Relaxed crystal structures

Rb2C2O4(CO3) (P21), relaxed in r2SCAN:
{"group": "P2_1", "cell": {"a": 7.311, "b": 5.891, "c": 11.402, "beta": 121.08}, "sites": [["Rb", "2a", 0.9511, 0.2516, 0.0983], ["Rb", "2a", 0.652, 0.75, 0.1568], ["C", "2a", 0.4179, 0.2523, 0.1254], ["C", "2a", 0.3285, 0.7541, 0.2996], ["C", "2a", 0.7896, 0.162, 0.4284], ["O", "2a", 0.3184, 0.062, 0.1068], ["O", "2a", 0.316, 0.4417, 0.1027], ["O", "2a", 0.6171, 0.2523, 0.161], ["O", "2a", 0.5131, 0.7606, 0.3639], ["O", "2a", 0.1426, 0.7469, 0.2414], ["O", "2a", -0.0735, 0.0586, 0.4298], ["O", "2a", 0.6593, 0.2612, 0.4361]]}

Cs2C2O4(CO3) (P21), relaxed in r2SCAN:
{"group": "P2_1", "cell": {"a": 5.899, "b": 4.803, "c": 16.438, "beta": 102.66}, "sites": [["Cs", "2a", 0.2646, 0.7007, 0.0234], ["Cs", "2a", 0.8787, 0.7817, 0.2098], ["C", "2a", 0.3458, 0.1541, 0.1567], ["C", "2a", 0.396, 0.9151, 0.3993], ["C", "2a", 0.9004, 0.3992, 0.4088], ["O", "2a", 0.1337, 0.2222, 0.1197], ["O", "2a", 0.5139, 0.2244, 0.1206], ["O", "2a", 0.3853, 0.0072, 0.2226], ["O", "2a", 0.5075, 0.1086, 0.4239], ["O", "2a", 0.2844, 0.7189, 0.3773], ["O", "2a", 0.9482, 0.2325, 0.3643], ["O", "2a", 0.8525, 0.5699, 0.4521]]}

Rb2C2O4(CO3) (P21), relaxed in r2SCAN:
{"group": "P2_1", "cell": {"a": 5.701, "b": 4.603, "c": 16.118, "beta": 104.77}, "sites": [["Rb", "2a", 0.2672, 0.705, 0.0232], ["Rb", "2a", 0.8958, 0.7866, 0.2012], ["C", "2a", 0.3595, 0.1548, 0.1509], ["C", "2a", 0.405, 0.8519, 0.3954], ["C", "2a", 0.9053, 0.3449, 0.4015], ["O", "2a", 0.1366, 0.2306, 0.1135], ["O", "2a", 0.5311, 0.2343, 0.1153], ["O", "2a", 0.4051, -0.0108, 0.2162], ["O", "2a", 0.5132, 0.0493, 0.4302], ["O", "2a", 0.2957, 0.6515, 0.363], ["O", "2a", 0.9467, 0.1613, 0.3581], ["O", "2a", 0.8644, 0.5318, 0.444]]}

Cs2C2O4(CO3) (P21), relaxed in r2SCAN:
{"group": "P2_1", "cell": {"a": 4.576, "b": 6.063, "c": 16.293, "beta": 90.92}, "sites": [["Cs", "2a", 0.3268, 0.5905, 0.0551], ["Cs", "2a", 0.6346, 0.72, 0.2926], ["C", "2a", 0.0221, 0.0243, 0.1344], ["C", "2a", 0.2218, 0.2486, 0.249], ["C", "2a", 0.7483, 0.5681, 0.5423], ["O", "2a", -0.1765, -0.1144, 0.123], ["O", "2a", 0.1615, 0.1261, 0.0813], ["O", "2a", 0.1069, 0.0465, 0.2169], ["O", "2a", 0.1286, 0.4228, 0.2179], ["O", "2a", 0.3938, 0.2201, 0.3077], ["O", "2a", 0.583, 0.6861, 0.5102], ["O", "2a", 0.9165, 0.4454, 0.5707]]}

Cs2C2O5 (P21), relaxed in r2SCAN:
{"group": "P2_1", "cell": {"a": 4.023, "b": 6.747, "c": 12.529, "beta": 105.55}, "sites": [["Cs", "2a", 0.5551, 0.5905, 0.0841], ["Cs", "2a", 0.7792, 0.8357, 0.3893], ["C", "2a", 0.0724, 0.1285, 0.1762], ["C", "2a", 0.3485, 0.3615, 0.3311], ["O", "2a", 0.9266, 0.9639, 0.1645], ["O", "2a", 0.1012, 0.2477, 0.1035], ["O", "2a", 0.2322, 0.1709, 0.2886], ["O", "2a", 0.2052, 0.511, 0.2818], ["O", "2a", 0.5815, 0.3496, 0.4194]]}

Cs2C2O4(CO3) (P1), relaxed in r2SCAN:
{"group": "P1", "cell": {"a": 6.111, "b": 5.158, "c": 14.949, "alpha": 93.43, "beta": 89.39, "gamma": 93.42}, "sites": [["Cs", "1a", 0.237, 0.695, 0.026], ["Cs", "1a", 0.7328, 0.2129, 0.956], ["Cs", "1a", 0.7331, 1.219, 0.2659], ["Cs", "1a", -0.0688, 0.4892, 0.6816], ["C", "1a", 0.2386, 0.2186, 0.1576], ["C", "1a", 1.2118, -0.2593, 0.3073], ["C", "1a", 0.2586, 0.2756, 0.4505], ["C", "1a", 0.1636, 1.0111, 0.8377], ["C", "1a", 0.4244, 0.162, 0.7237], ["C", "1a", 0.4757, -0.1873, 0.5487], ["O", "1a", 0.0552, 0.2034, 0.1142], ["O", "1a", 0.4218, 0.2175, 0.1124], ["O", "1a", 0.2403, 0.2348, 0.2439], ["O", "1a", 0.0685, 0.2708, 0.4526], ["O", "1a", 1.0266, 0.7322, 0.2902], ["O", "1a", 0.4488, 0.2809, 0.4491], ["O", "1a", 0.3946, 0.7509, 0.3285], ["O", "1a", 0.0285, 0.8254, 0.8523], ["O", "1a", 0.2406, 0.1823, 0.8928], ["O", "1a", 0.2193, 1.0292, 0.7473], ["O", "1a", 0.5874, 1.1127, 0.7666], ["O", "1a", 0.408, 0.2974, 0.6583], ["O", "1a", 0.6646, -0.1614, 0.5557], ["O", "1a", 0.2869, 0.7845, 0.5396]]}

Li6O(CO3)2 (Immm), relaxed in r2SCAN:
{"group": "Immm", "cell": {"a": 13.417, "b": 6.675, "c": 3.274}, "sites": [["Li", "4h", 0, 0.1782, 0.5], ["Li", "8n", 0.1345, 0.1822, 0], ["C", "4e", 0.3333, 0, 0], ["O", "2a", 0, 0, 0], ["O", "4e", 0.2389, 0, 0], ["O", "8n", 0.3815, 0.1677, 0]]}

Rb2C2O5 (P21), relaxed in r2SCAN:
{"group": "P2_1", "cell": {"a": 3.787, "b": 6.466, "c": 11.985, "beta": 104.89}, "sites": [["Rb", "2a", 0.5588, 0.5905, 0.0834], ["Rb", "2a", 0.7777, 0.8411, 0.3877], ["C", "2a", 0.0468, 0.1328, 0.1725], ["C", "2a", 0.3528, 0.3713, 0.3331], ["O", "2a", 0.87, 0.9687, 0.1617], ["O", "2a", 0.0882, 0.2532, 0.096], ["O", "2a", 0.2287, 0.1734, 0.289], ["O", "2a", 0.2087, 0.5279, 0.2804], ["O", "2a", 0.5927, 0.3591, 0.426]]}

K2C3O7 (P21), relaxed in r2SCAN:
{"group": "P2_1", "cell": {"a": 3.95, "b": 5.767, "c": 15.79, "beta": 88.24}, "sites": [["K", "2a", 0.4902, 0.59, 0.0593], ["K", "2a", 0.4794, 0.8643, 0.275], ["C", "2a", 0.8691, 0.1442, 0.1178], ["C", "2a", 0.1027, 0.3844, 0.2322], ["C", "2a", 0.2378, 0.8701, 0.5834], ["O", "2a", 0.6446, 0.9944, 0.113], ["O", "2a", -0.0009, 0.2637, 0.0598], ["O", "2a", -0.0147, 0.1699, 0.2008], ["O", "2a", 1.0021, 0.5667, 0.1987], ["O", "2a", 0.2888, 0.359, 0.2935], ["O", "2a", 0.7567, 1.169, 0.4198], ["O", "2a", 0.2333, 1.0715, 0.5835]]}

Na2C2O4(CO3) (P21/m), relaxed in r2SCAN:
{"group": "P2_1/m", "cell": {"a": 5.752, "b": 5.304, "c": 10.932, "beta": 99.16}, "sites": [["Na", "2e", 0.0004, 0.25, 0.3613], ["Na", "2e", 0.6307, 0.25, 0.5581], ["C", "2e", 0.1116, 0.25, 0.9299], ["C", "2e", 0.1817, 0.25, 0.6095], ["C", "2e", 0.5141, 0.25, 0.2132], ["O", "2e", 0.0039, 0.25, 0.6664], ["O", "2e", 0.3148, 0.25, 0.9358], ["O", "2e", 0.3296, 0.25, 0.2439], ["O", "2e", 0.6941, 0.25, 0.1786], ["O", "2e", 0.9092, 0.25, 0.9287], ["O", "4f", 0.2725, 0.0403, 0.5787]]}

Na2C2O4(CO3) (P-1), relaxed in r2SCAN:
{"group": "P-1", "cell": {"a": 5.982, "b": 5.067, "c": 11.201, "alpha": 99.41, "beta": 91.8, "gamma": 91.69}, "sites": [["Na", "2i", 0.0045, 0.2736, 0.3669], ["Na", "2i", 0.6245, 0.2644, 0.5555], ["C", "2i", 0.1603, 0.2304, 0.9423], ["C", "2i", 0.1786, 0.2096, 0.5993], ["C", "2i", 0.5548, 0.3112, 0.2222], ["O", "2i", 0.9732, 0.1986, 0.6278], ["O", "2i", 0.352, 0.2429, 0.963], ["O", "2i", 0.3731, 0.3191, 0.2558], ["O", "2i", 0.7342, 0.3104, 0.1857], ["O", "2i", 0.9683, 0.2175, 0.9222], ["O", "2i", 0.3156, 0.0315, 0.6225], ["O", "2i", 0.251, 0.4025, 0.5452]]}

Na2C2O5 (P21), relaxed in r2SCAN:
{"group": "P2_1", "cell": {"a": 3.408, "b": 6.25, "c": 10.499, "beta": 111.96}, "sites": [["Na", "2a", 0.7703, 0.588, 0.08], ["Na", "2a", 0.6337, 0.8233, 0.3847], ["C", "2a", 0.0151, 0.099, 0.1826], ["C", "2a", 0.4981, 0.3814, 0.3331], ["O", "2a", 0.8987, 0.9158, 0.1995], ["O", "2a", -0.0937, 0.2077, 0.0761], ["O", "2a", 0.3085, 0.1787, 0.3078], ["O", "2a", 0.4513, 0.5079, 0.2374], ["O", "2a", 0.7018, 0.4114, 0.4578]]}

Na2C2O4(CO3) (P-1), relaxed in PBEsol:
{"group": "P-1", "cell": {"a": 6.016, "b": 5.117, "c": 11.874, "alpha": 97.3, "beta": 92.44, "gamma": 91.47}, "sites": [["Na", "2i", 0.0019, 0.2793, 0.3762], ["Na", "2i", 0.6252, 0.2611, 0.5527], ["C", "2i", 0.1579, 0.2325, 0.9384], ["C", "2i", 0.1803, 0.2041, 0.5941], ["C", "2i", 0.5537, 0.3055, 0.2374], ["O", "2i", 0.9762, 0.189, 0.6214], ["O", "2i", 0.3511, 0.2407, 0.9532], ["O", "2i", 0.373, 0.3141, 0.2697], ["O", "2i", 0.7303, 0.3053, 0.2003], ["O", "2i", 0.9644, 0.2242, 0.9241], ["O", "2i", 0.3176, 0.0222, 0.6121], ["O", "2i", 0.2511, 0.4048, 0.5461]]}

Na2C2O5 (P21), relaxed in PBEsol:
{"group": "P2_1", "cell": {"a": 3.452, "b": 6.28, "c": 10.526, "beta": 111.94}, "sites": [["Na", "2a", 0.7686, 0.588, 0.08], ["Na", "2a", 0.6386, 0.8215, 0.3861], ["C", "2a", 0.0173, 0.0976, 0.1835], ["C", "2a", 0.495, 0.3797, 0.3323], ["O", "2a", 0.9064, 0.9137, 0.2009], ["O", "2a", 0.9019, 0.207, 0.077], ["O", "2a", 0.3126, 0.1765, 0.3075], ["O", "2a", 0.4426, 0.5071, 0.2365], ["O", "2a", 0.7, 0.4096, 0.4571]]}

CO2 (Pa-3), relaxed in PBEsol:
{"group": "Pa-3", "cell": {"a": 5.804}, "sites": [["C", "4a", 0, 0, 0], ["O", "8c", 0.1161, 0.1161, 0.1161]]}

Na2C2O4(CO3) (P21), relaxed in r2SCAN:
{"group": "P2_1", "cell": {"a": 3.451, "b": 6.255, "c": 15.599, "beta": 94.28}, "sites": [["Na", "2a", 0.7151, 0.59, 0.0449], ["Na", "2a", 0.4014, 0.7949, 0.2314], ["C", "2a", 0.8579, 0.1017, 0.1206], ["C", "2a", 0.067, 0.4245, 0.201], ["C", "2a", 0.742, 0.6514, 0.4244], ["O", "2a", 0.8172, 0.9046, 0.132], ["O", "2a", 0.8097, 0.2015, 0.0516], ["O", "2a", -0.0421, 0.2062, 0.1976], ["O", "2a", 0.253, 0.4951, 0.1418], ["O", "2a", -0.0286, 0.5194, 0.2659], ["O", "2a", 0.5792, 0.7885, 0.3864], ["O", "2a", 0.0975, 1.0179, 0.5357]]}

Na2C2O4(CO3) (C2), relaxed in r2SCAN:
{"group": "C2", "cell": {"a": 15.549, "b": 5.218, "c": 3.65, "beta": 106.34}, "sites": [["Na", "4c", 0.1571, 0.472, 1.108], ["C", "2a", 0, 0.0334, 0], ["C", "4c", 0.1412, 0.9611, 0.5167], ["O", "2a", 0, 0.2635, 0], ["O", "4c", 0.0656, 0.8757, 0.1954], ["O", "4c", 0.1454, 0.1874, 0.605], ["O", "4c", 0.1889, 0.7743, -0.3547]]}
